Relaxed surfaces of PbMg7Ag16Ge8Se32 (P-4)

Miller indices refer to the conventional cell with roughly a = 11.9 Å, c = 11.5 Å. A slab's termination, or an adsorbate's site, needn't be the most stable one. Unless it was free, the lattice is the bulk crystal's, which may come from another functional.

A (201) slab (32 Ag, 16 Ge, 14 Mg, 2 Pb and 64 Se atoms), relaxed in r2SCAN with the first 42 atoms held:
128
Lattice="12.0656 0 0 0 25.995 0 0 0 25.129" pbc="T T F"
Se 1.752 11.023 10.664
Ag 0 2.117 11.074
Ag 3.022 8.758 11.121
Ag 6.033 2.299 11.169
Ag 9.073 8.845 11.2
Ag 0 15.296 11.169
Ag 9.044 21.734 11.164
Ag 2.993 21.848 11.19
Ag 6.033 15.478 11.264
Se 1.536 19.67 11.483
Se 4.406 0.282 11.695
Se 10.337 0.287 11.725
Se 1.319 6.815 11.699
Se 7.394 6.846 11.737
Se 10.335 13.378 11.71
Se 7.367 19.795 11.713
Se 4.489 13.406 11.767
Ag 9.026 17.802 12.356
Ag 2.998 4.875 12.538
Ag 9.068 4.891 12.508
Ag 6.016 11.32 12.47
Ag 6.05 24.3 12.503
Ag 0.112 24.451 12.535
Ag 11.954 11.432 12.575
Ag 3.039 17.698 12.554
Se 1.407 2.819 13.184
Se 7.435 2.909 13.326
Se 4.425 9.327 13.315
Se 10.314 22.646 13.286
Se 10.459 9.362 13.364
Se 1.369 15.775 13.373
Se 7.459 15.844 13.407
Se 4.406 22.344 13.373
Mg 3.037 0.913 13.785
Mg 8.993 0.919 13.829
Mg 0 7.391 13.837
Mg 6.033 7.397 13.841
Pb 0 20.395 13.841
Mg 6.033 20.401 13.844
Mg 3.073 13.898 13.865
Mg 9.029 13.858 13.885
Se 1.728 11.808 14.542
Se 1.17 18.604 7.796
Se 4.143 12.245 7.947
Se 4.277 25.175 7.94
Se 1.068 5.563 7.971
Se 7.369 5.69 7.988
Se 10.372 12.219 7.991
Se 7.309 18.732 7.965
Se 10.298 25.199 7.978
Pb 0.359 10.342 8.27
Ag 2.823 7.221 8.455
Se 7.547 1.545 9.12
Se 1.588 1.551 9.062
Mg 8.592 3.83 9.147
Mg 5.709 10.716 9.057
Mg 8.601 16.918 9.094
Mg 2.569 16.98 9.077
Mg 5.624 23.418 9.087
Mg 11.639 23.429 9.114
Mg 2.559 3.857 9.197
Se 10.67 8.222 9.203
Se 4.899 8.284 9.236
Se 1.603 14.623 9.21
Se 7.571 14.59 9.176
Se 4.576 21.118 9.155
Se 10.638 21.096 9.152
Ge 0.003 19.295 9.658
Ge 6.121 6.279 9.814
Ge 9.047 12.857 9.784
Ge 6.014 19.361 9.759
Ge 3.039 25.809 9.768
Ge 9 25.795 9.785
Ge 11.887 6.335 9.867
Ge 3.054 12.906 9.892
Se 10.711 17.412 10.403
Se 4.642 17.472 10.426
Se 10.677 4.363 10.483
Se 4.65 4.484 10.473
Se 7.718 10.96 10.477
Se 7.669 23.891 10.468
Se 1.64 23.952 10.471
Se 4.714 5.346 14.531
Se 10.8 5.266 14.501
Se 7.699 11.746 14.565
Se 10.555 18.024 14.566
Se 4.695 18.278 14.58
Se 1.742 24.8 14.63
Se 7.575 24.9 14.632
Ge 0.128 3.376 15.151
Ge 5.979 3.399 15.167
Ge 3.011 9.875 15.163
Ge 9.056 9.877 15.212
Ge 12.019 16.281 15.226
Ge 6.045 16.411 15.234
Ge 8.985 23.052 15.183
Ge 3.16 22.99 15.319
Se 10.795 1.435 15.586
Se 1.799 7.867 15.665
Se 7.783 7.9 15.706
Se 7.782 20.99 15.679
Se 4.422 1.756 15.792
Se 10.746 14.316 15.8
Se 4.759 14.436 15.767
Ag 8.8 5.395 16.046
Ag 2.758 5.163 16.084
Ag 5.71 11.922 16.129
Ag 11.796 11.86 16.1
Ag 2.655 18.46 16.098
Se 1.957 21.05 16.082
Ag 11.748 25.013 16.112
Ag 5.569 25.481 16.105
Ag 8.679 18.5 16.225
Ag 8.958 2.607 16.755
Ag 11.991 9.04 16.774
Ag 5.909 9.076 16.809
Ag 2.889 15.643 16.843
Ag 11.992 22.23 16.844
Ag 6.019 22.27 16.845
Ag 8.909 15.611 16.858
Se 1.024 3.818 17.208
Se 6.988 4.035 17.229
Se 3.929 10.487 17.273
Se 10.017 10.451 17.302
Se 0.883 17.022 17.283
Se 9.957 23.572 17.281
Se 6.921 17.011 17.359
Se 4.115 23.735 17.35

A (201) slab (32 Ag, 16 Ge, 14 Mg, 2 Pb and 64 Se atoms), relaxed in r2SCAN with the first 48 atoms held:
128
Lattice="12.0656 0 0 0 25.995 0 0 0 24.4983" pbc="T T F"
Ag 0 12.314 10.443
Ag 9.044 5.936 10.533
Ag 6.033 12.496 10.538
Ag 3.022 18.955 10.491
Ag 0 25.493 10.538
Ag 2.993 6.05 10.56
Ag 9.073 19.042 10.569
Ag 6.033 25.675 10.633
Se 1.536 3.872 10.852
Se 7.367 3.998 11.082
Se 4.406 10.479 11.065
Se 10.337 10.484 11.094
Se 1.319 17.012 11.068
Se 7.394 17.043 11.106
Se 4.489 23.604 11.137
Se 10.335 23.576 11.079
Ag 9.026 2.004 11.725
Ag 6.016 21.517 11.839
Ag 3.039 1.9 11.923
Ag 6.05 8.502 11.872
Ag 0.112 8.653 11.904
Ag 2.998 15.073 11.908
Ag 9.068 15.089 11.878
Ag 11.954 21.629 11.945
Se 1.407 13.016 12.554
Se 4.406 6.547 12.743
Se 10.314 6.848 12.656
Se 7.435 13.107 12.695
Se 4.425 19.524 12.684
Se 10.459 19.559 12.734
Se 1.369 25.973 12.743
Se 7.459 0.046 12.776
Pb 0 4.597 13.21
Mg 6.033 4.604 13.213
Mg 3.037 11.111 13.154
Mg 8.993 11.117 13.198
Mg 0 17.588 13.207
Mg 6.033 17.595 13.21
Mg 3.073 24.095 13.234
Mg 9.029 24.056 13.254
Se 4.699 2.506 13.928
Se 1.728 22.006 13.911
Se 7.66 21.978 13.924
Se 10.53 2.246 13.956
Se 1.73 9.049 13.997
Se 7.577 9.112 13.987
Se 10.747 15.502 13.95
Se 4.671 15.551 13.954
Se 1.183 2.787 7.177
Se 7.317 2.93 7.346
Se 4.274 9.38 7.312
Se 10.299 9.396 7.353
Se 1.24 15.901 7.351
Se 7.316 15.877 7.395
Se 4.175 22.31 7.411
Se 10.321 22.411 7.358
Pb 0.283 20.476 7.587
Mg 2.571 1.121 8.43
Mg 8.599 1.089 8.46
Se 4.58 5.323 8.534
Se 10.646 5.296 8.528
Mg 5.625 7.625 8.454
Mg 11.648 7.628 8.481
Se 1.62 11.802 8.463
Se 7.576 11.779 8.516
Mg 8.632 14.09 8.539
Mg 2.598 14.155 8.514
Se 4.587 18.257 8.508
Mg 5.591 20.582 8.511
Se 10.667 18.379 8.593
Se 1.608 24.772 8.591
Se 7.55 24.778 8.567
Ge 0.004 3.482 9.027
Ge 6.008 3.553 9.128
Ge 3.032 10.037 9.129
Ge 8.995 10.009 9.146
Ge 12.001 16.519 9.147
Ge 6.024 16.514 9.186
Ge 9.007 23.013 9.158
Ge 3.026 23.014 9.286
Se 10.708 1.609 9.778
Se 4.631 1.671 9.795
Se 7.669 8.099 9.843
Se 1.643 8.164 9.847
Se 7.667 21.112 9.836
Se 4.657 14.638 9.9
Se 10.715 14.587 9.882
Se 1.614 21.177 10.015
Ge 0.053 13.598 14.449
Ge 8.984 7.251 14.544
Ge 6.045 13.675 14.535
Ge 3.053 20.114 14.536
Ge 12.015 0.503 14.59
Ge 6.043 0.628 14.596
Ge 9.049 20.121 14.561
Ge 3.128 7.191 14.675
Se 4.744 11.71 15.03
Se 10.78 11.662 15.004
Se 7.763 5.212 15.068
Se 7.762 18.143 15.088
Se 1.736 18.155 15.067
Se 4.747 24.659 15.146
Se 10.734 24.545 15.182
Ag 2.661 2.658 15.444
Se 1.933 5.256 15.451
Ag 11.737 9.214 15.47
Ag 2.664 15.674 15.501
Ag 8.748 15.681 15.503
Ag 11.785 22.1 15.454
Ag 5.705 22.157 15.529
Ag 8.662 2.715 15.618
Ag 5.752 9.328 15.704
Ag 11.97 6.436 16.221
Ag 2.893 12.844 16.178
Ag 8.949 12.861 16.151
Ag 5.908 19.317 16.217
Ag 11.941 19.319 16.195
Ag 8.888 25.828 16.238
Ag 2.877 25.857 16.226
Ag 5.965 6.432 16.258
Se 0.878 1.258 16.648
Se 9.944 7.801 16.646
Se 0.888 14.2 16.606
Se 6.896 1.234 16.735
Se 6.959 14.245 16.658
Se 3.924 20.715 16.673
Se 9.966 20.732 16.668
Se 4.014 7.863 16.795

A (101) slab (32 Ag, 16 Ge, 14 Mg, 2 Pb and 64 Se atoms), relaxed in r2SCAN with the first 61 atoms held:
128
Lattice="12.0656 0 0 0 16.6769 0 0 0 29.3255" pbc="T T F"
Se 7.64 3.609 11.425
Se 1.607 3.666 11.445
Ag 9.044 1.344 11.483
Ag 2.993 1.444 11.545
Ge 9.013 5.549 11.504
Ge 3.052 5.567 11.487
Se 1.728 7.537 11.503
Se 7.66 7.507 11.506
Mg 3.073 9.733 11.531
Mg 9.029 9.689 11.537
Ag 3.039 13.753 11.507
Se 1.369 11.669 11.667
Se 7.459 11.723 11.721
Se 4.406 5.477 13.443
Ag 0 7.415 13.442
Se 10.337 5.473 13.472
Se 10.658 9.637 13.534
Se 10.53 13.429 13.543
Ag 6.05 3.346 13.574
Ag 6.033 7.557 13.59
Se 4.63 9.798 13.582
Ge 12.009 11.592 13.584
Ge 6.045 11.712 13.627
Se 4.699 13.684 13.6
Pb 0 15.895 13.59
Mg 6.033 15.9 13.595
Ag 0.112 3.479 13.652
Se 4.406 1.215 13.772
Se 10.314 1.528 13.786
Se 1.319 11.665 15.539
Mg 3.037 5.406 15.624
Se 7.394 11.682 15.585
Ag 3.022 13.691 15.615
Se 7.66 15.983 15.593
Ge 8.957 1.313 15.704
Mg 8.993 5.398 15.668
Se 1.407 7.404 15.666
Ag 2.998 9.559 15.713
Ag 9.068 9.583 15.69
Ag 9.073 13.748 15.717
Ge 3.109 1.231 15.782
Se 1.73 3.183 15.762
Se 7.577 3.246 15.773
Se 7.435 7.444 15.829
Se 1.752 15.983 15.907
Se 10.696 5.443 17.608
Ge 0.056 7.361 17.621
Se 4.489 1.21 17.716
Se 10.335 1.202 17.653
Se 4.606 5.494 17.664
Ge 6.021 7.399 17.743
Mg 0 11.525 17.749
Ag 6.016 15.686 17.713
Ag 0 3.192 17.755
Se 10.747 9.311 17.785
Se 4.671 9.356 17.804
Mg 6.033 11.53 17.755
Ag 11.954 15.758 17.849
Ag 6.033 3.334 17.903
Se 4.425 13.527 17.875
Se 10.459 13.544 17.933
Se 7.217 3.765 7.029
Se 1.228 3.792 7.051
Se 7.418 8.208 7.114
Se 7.663 12.01 7.06
Se 1.392 8.36 7.161
Se 1.164 16.161 7.221
Se 1.745 12.209 7.287
Se 7.309 16.207 7.488
Ag 2.206 5.981 7.85
Ag 2.546 1.811 7.935
Ag 8.288 5.88 7.883
Ag 8.64 1.921 7.993
Ge 8.464 10.03 7.951
Ge 2.493 10.153 8.008
Mg 8.611 14.165 8.069
Mg 2.489 14.44 8.514
Mg 6.134 3.62 9.246
Ge 11.998 16.22 9.203
Mg 0.128 3.693 9.252
Ag 0.103 7.527 9.348
Ag 6.118 7.479 9.315
Se 4.394 9.914 9.328
Se 10.342 9.916 9.315
Ag 0.092 11.916 9.321
Ag 6.294 11.875 9.324
Se 4.799 14.1 9.438
Se 10.72 14.163 9.402
Ge 6.005 16.175 9.433
Se 4.652 1.434 9.479
Se 10.726 1.499 9.496
Se 4.337 5.562 9.496
Se 10.376 5.609 9.551
Se 1.545 15.926 10.954
Ag 8.974 13.936 11.397
Se 7.366 16.041 11.411
Se 1.496 7.477 19.506
Se 7.394 7.49 19.693
Se 1.652 11.504 19.724
Mg 3.026 0.87 19.808
Mg 8.993 0.928 19.824
Ag 2.988 5.374 19.831
Ag 9.216 5.615 19.805
Se 7.675 11.458 19.76
Se 1.687 15.43 19.839
Se 7.712 15.433 19.771
Se 1.562 3.061 19.908
Ge 3.04 13.436 19.855
Ge 9.033 13.417 19.88
Se 7.687 3.229 19.993
Ag 3.401 9.447 20.137
Ag 9.484 9.4 20.127
Ge 5.656 3.127 21.05
Ge 11.697 3.117 21.163
Ag 5.566 15.423 21.182
Ag 11.564 15.442 21.192
Ag 11.612 11.195 21.35
Mg 5.492 7.346 21.356
Ag 5.522 11.095 21.378
Se 4.695 1.162 21.776
Se 10.661 1.159 21.808
Se 4.6 4.962 21.939
Se 10.818 5.082 21.879
Se 4.2 13.391 21.861
Se 10.199 13.4 21.883
Pb 0.654 7.475 22.224
Se 10.592 9.071 22.409
Se 4.266 9.098 22.515

A (110) slab (32 Ag, 16 Ge, 14 Mg, 2 Pb and 64 Se atoms), relaxed in r2SCAN with the first 63 atoms held:
128
Lattice="11.5126 0 0 0 17.0633 0 0 0 29.7034" pbc="T T F"
Se 9.994 2.187 11.538
Se 10.003 10.715 11.513
Se 4.232 15.028 11.518
Se 4.36 6.353 11.635
Mg 5.769 0.025 11.677
Ag 11.456 0.021 11.744
Mg 0.007 4.266 11.731
Ag 5.962 4.266 11.731
Ag 11.456 8.511 11.718
Ag 5.551 12.797 11.731
Mg 11.505 12.797 11.731
Se 4.36 2.179 11.827
Mg 5.769 8.506 11.785
Se 9.994 6.345 11.924
Se 4.232 10.567 11.944
Se 10.003 14.88 11.949
Se 1.737 0.153 13.672
Ag 8.526 2.07 13.769
Ge 2.975 2.158 13.759
Se 1.51 4.048 13.814
Ag 2.838 6.397 13.839
Se 1.519 12.604 13.81
Se 7.152 12.894 13.818
Ge 8.537 14.825 13.838
Se 7.204 16.808 13.805
Ge 8.652 6.415 13.898
Se 7.298 8.373 13.855
Se 1.465 8.706 13.897
Ge 2.861 10.631 13.881
Ag 8.674 10.69 13.863
Ag 2.986 14.835 13.927
Se 7.28 4.479 13.962
Se 4.309 2.191 15.742
Se 10.047 6.432 15.823
Se 4.214 10.674 15.838
Se 9.776 14.738 15.844
Pb 0 0 15.997
Ag 5.756 0 15.997
Ag 0.057 4.253 16.018
Mg 5.743 4.32 16.022
Mg 0 8.532 15.997
Ag 5.756 8.532 15.997
Mg 5.743 12.743 15.971
Ag 0.057 12.81 15.976
Se 9.776 2.325 16.15
Se 4.214 6.389 16.156
Se 10.047 10.631 16.171
Se 4.309 14.872 16.252
Se 7.28 12.584 18.032
Ag 2.986 2.228 18.067
Ge 2.861 6.433 18.113
Ag 8.674 6.373 18.131
Se 1.465 8.358 18.096
Se 7.298 8.691 18.139
Ge 8.652 10.648 18.096
Se 7.204 0.255 18.188
Ge 8.537 2.238 18.155
Se 7.152 4.169 18.176
Se 1.519 4.459 18.183
Ag 2.838 10.666 18.155
Se 1.51 13.015 18.18
Ge 2.975 14.905 18.235
Ag 8.526 14.993 18.225
Se 4.16 2.222 6.995
Se 3.962 10.729 7.026
Se 9.716 15.042 7.033
Se 9.846 6.639 7.055
Pb 0.226 8.58 7.102
Se 10.06 2.219 7.692
Se 9.919 10.777 7.651
Se 4.162 14.907 7.67
Se 4.224 6.417 7.754
Mg 11.007 16.902 7.992
Ag 5.241 0.223 8.098
Mg 5.301 4.103 8.071
Mg 5.215 12.578 8.058
Ag 11.078 4.74 8.176
Ag 5.257 8.893 8.163
Ag 10.989 13.188 8.179
Ag 3.187 2.101 9.368
Se 7.4 4.202 9.541
Ag 9.019 6.544 9.463
Ag 3.134 10.585 9.463
Ag 8.925 14.932 9.48
Se 7.349 0.168 9.62
Ge 8.655 2.18 9.55
Ge 8.594 10.688 9.582
Se 7.244 12.663 9.632
Ge 2.819 14.957 9.583
Se 1.512 16.95 9.576
Se 1.614 4.389 9.712
Ge 2.929 6.401 9.697
Se 1.55 8.346 9.686
Se 7.314 8.667 9.691
Se 1.562 12.926 9.688
Se 1.734 16.923 18.375
Se 10.073 2.119 19.978
Se 4.296 6.499 20.022
Se 10.101 10.699 20.007
Se 4.4 14.883 20.14
Mg 11.424 4.275 20.219
Mg 5.734 8.651 20.205
Mg 11.374 12.993 20.191
Se 10.052 6.456 20.441
Se 4.316 10.845 20.423
Ag 6.282 12.995 20.411
Mg 5.82 17.058 20.397
Se 4.339 2.237 20.455
Ag 0.244 8.59 20.458
Se 9.85 14.99 20.5
Ag 0.131 16.847 20.507
Ag 5.976 4.439 20.574
Ge 2.406 10.668 21.714
Ag 8.459 11.598 21.682
Ag 2.333 15.075 21.749
Ge 2.477 2.149 21.815
Ag 8.197 2.115 21.826
Ge 8.126 6.336 21.774
Ag 2.335 6.535 21.751
Se 7.192 8.334 22.308
Se 1.327 12.616 22.347
Se 1.373 4.115 22.384
Se 7.038 17.036 22.598
Se 1.502 0.314 22.741
Se 1.523 8.814 22.745
Se 7.385 4.433 22.778
Ge 8.642 15.137 22.754
Se 7.049 13.26 22.862
